Relaxed structures: I4/m Ga2Te5(100) on Fd-3m Si(111)

1 cell of Ga2Te5(100) on 4 of Si(111), with [001] along [1-21]; the film is strained by −3.1% and −4.2% in the plane and +1.7% along its normal. The learned potential PET-MAD placed the film on the substrate, for up to three pairs of terminations. DFT then relaxed up to 6 Å on each side of the interface, with the rest of the substrate held and the rest of the film rigid, and the same atoms of each slab alone.

The interface (12 Ga, 4 H, 64 Si and 30 Te atoms), relaxed in r2SCAN+rVV10:
110
Lattice="0 6.6516 0 -7.6806 0 0 0 0 64" pbc="T T F"
H -7.669 0.006 7.247
H -3.829 0.006 7.247
H -5.749 3.332 7.247
H -1.909 3.332 7.247
Si -7.672 0.004 8.741
Si -3.832 0.004 8.741
Si -5.752 3.33 8.741
Si -1.912 3.33 8.741
Si -5.753 1.111 9.497
Si -1.913 1.111 9.497
Si -7.673 4.437 9.497
Si -3.833 4.437 9.497
Si -5.751 1.112 11.846
Si -1.911 1.112 11.846
Si -7.671 4.438 11.846
Si -3.831 4.438 11.846
Si -7.671 2.22 12.626
Si -3.831 2.22 12.626
Si -5.751 5.546 12.626
Si -1.911 5.546 12.626
Si -3.84 2.217 14.972
Si 0 2.217 14.972
Si -5.76 5.543 14.972
Si -1.92 5.543 14.972
Si -3.84 0 15.756
Si 0 0 15.756
Si -5.76 3.326 15.756
Si -1.92 3.326 15.756
Si -3.84 0 18.108
Si 0 0 18.108
Si -5.76 3.326 18.108
Si -1.92 3.326 18.108
Si -5.76 1.109 18.892
Si -1.92 1.109 18.892
Si -3.84 4.434 18.892
Si 0 4.434 18.892
Si -5.76 1.109 21.244
Si -1.92 1.109 21.244
Si -3.84 4.434 21.244
Si 0 4.434 21.244
Si -3.84 2.217 22.027
Si 0 2.217 22.027
Si -5.76 5.543 22.027
Si -1.92 5.543 22.027
Si -3.84 2.217 24.379
Si 0 2.217 24.379
Si -5.76 5.543 24.379
Si -1.92 5.543 24.379
Si -3.84 0 25.163
Si 0 0 25.163
Si -5.76 3.326 25.163
Si -1.92 3.326 25.163
Si -3.853 0.013 27.52
Si -5.765 3.324 27.515
Si -1.913 3.333 27.526
Si -0.019 6.626 27.509
Si -5.804 1.1 28.284
Si -1.916 1.116 28.314
Si -7.672 4.42 28.343
Si -3.842 4.448 28.287
Si -5.832 0.965 30.63
Si -3.98 4.521 30.633
Si -1.881 1.112 30.697
Si -7.562 4.471 30.712
Si -3.909 2.225 31.11
Si -1.933 5.488 31.314
Si -7.647 2.242 31.517
Si -5.749 5.561 31.817
Te -4.486 2.271 33.597
Te -1.48 5.569 33.857
Te -7.343 2.219 34.221
Ga -3.216 0.5 35.075
Ga -3.19 3.996 35.108
Te -1.813 2.23 36.421
Te -4.825 5.571 36.355
Te -0.742 5.564 37.541
Te -5.654 2.248 37.742
Ga -7.145 0.594 39.092
Ga -7.117 3.91 39.11
Te -3.285 5.577 39.092
Te -0.931 2.259 40.506
Te -5.84 5.596 40.659
Te -4.576 2.235 41.608
Te -1.815 5.574 41.766
Ga -3.276 0.585 43.184
Te -7.125 2.251 43.166
Ga -3.305 3.92 43.166
Te -4.771 5.584 44.58
Te -2 2.27 44.733
Te -0.736 5.561 45.682
Te -5.655 2.248 45.84
Ga -7.145 0.594 47.24
Te -3.285 5.577 47.24
Ga -7.117 3.91 47.258
Te -0.931 2.259 48.654
Te -5.84 5.596 48.807
Te -4.576 2.235 49.757
Te -1.815 5.574 49.914
Ga -3.276 0.585 51.332
Te -7.125 2.251 51.314
Ga -3.305 3.92 51.315
Te -4.869 5.584 52.688
Te -2.04 2.267 52.879
Te -0.811 5.587 53.703
Te -5.802 2.257 54.017
Te -3.465 5.582 55.085
Ga -7.392 0.643 55.431
Ga -7.391 3.874 55.429
Te -1.186 2.26 56.774
Te -5.96 5.585 56.816

The strained slab of I4/m Ga2Te5(100) alone (12 Ga and 30 Te atoms), relaxed in r2SCAN+rVV10:
42
Lattice="0 6.6516 0 -7.6806 0 0 0 0 38.4" pbc="T T F"
Te -4.519 2.244 7.573
Te -1.606 5.569 7.626
Ga -3.09 0.528 8.972
Ga -3.089 3.958 8.972
Te -6.98 2.247 9.334
Te -4.669 5.569 10.387
Te -1.982 2.242 10.684
Te -0.72 5.559 11.518
Te -5.583 2.242 11.729
Ga -7.176 0.589 13.086
Ga -7.147 3.905 13.103
Te -3.316 5.571 13.085
Te -0.961 2.253 14.499
Te -5.871 5.591 14.652
Te -4.607 2.229 15.602
Te -1.845 5.568 15.759
Ga -3.307 0.579 17.177
Te -7.156 2.245 17.159
Ga -3.336 3.915 17.16
Te -4.802 5.579 18.573
Te -2.03 2.265 18.727
Te -0.767 5.555 19.676
Te -5.686 2.242 19.833
Ga -7.176 0.589 21.234
Te -3.316 5.571 21.233
Ga -7.147 3.905 21.251
Te -0.961 2.253 22.648
Te -5.871 5.591 22.801
Te -4.607 2.229 23.75
Te -1.845 5.568 23.908
Ga -3.307 0.579 25.326
Te -7.156 2.245 25.308
Ga -3.336 3.915 25.308
Te -4.9 5.579 26.681
Te -2.071 2.262 26.873
Te -0.842 5.581 27.697
Te -5.833 2.252 28.011
Te -3.496 5.576 29.079
Ga -7.423 0.637 29.424
Ga -7.421 3.869 29.423
Te -1.216 2.254 30.767
Te -5.991 5.58 30.809
